Relaxed crystal structures

SnWO4 (I41/amd), relaxed in r2SCAN:
{"group": "I4_1/amd", "origin": 2, "cell": {"a": 7.598, "c": 6.892}, "sites": [["Sn", "4a", 0, 0.75, 0.125], ["W", "4b", 0, 0.25, 0.375], ["O", "16h", 0, 0.0652, 0.2158]]}

PuVO4 (I41/amd), relaxed in r2SCAN:
{"group": "I4_1/amd", "origin": 2, "cell": {"a": 7.3, "c": 6.415}, "sites": [["Pu", "4a", 0, 0.75, 0.125], ["V", "4b", 0, 0.25, 0.375], ["O", "16h", 0, 0.0693, 0.2033]]}

ThHfO4 (I41/amd), relaxed in r2SCAN:
{"group": "I4_1/amd", "origin": 2, "cell": {"a": 7.412, "c": 7.016}, "sites": [["Th", "4a", 0, 0.75, 0.125], ["Hf", "4b", 0, 0.25, 0.375], ["O", "16h", 0, 0.0606, 0.1836]]}
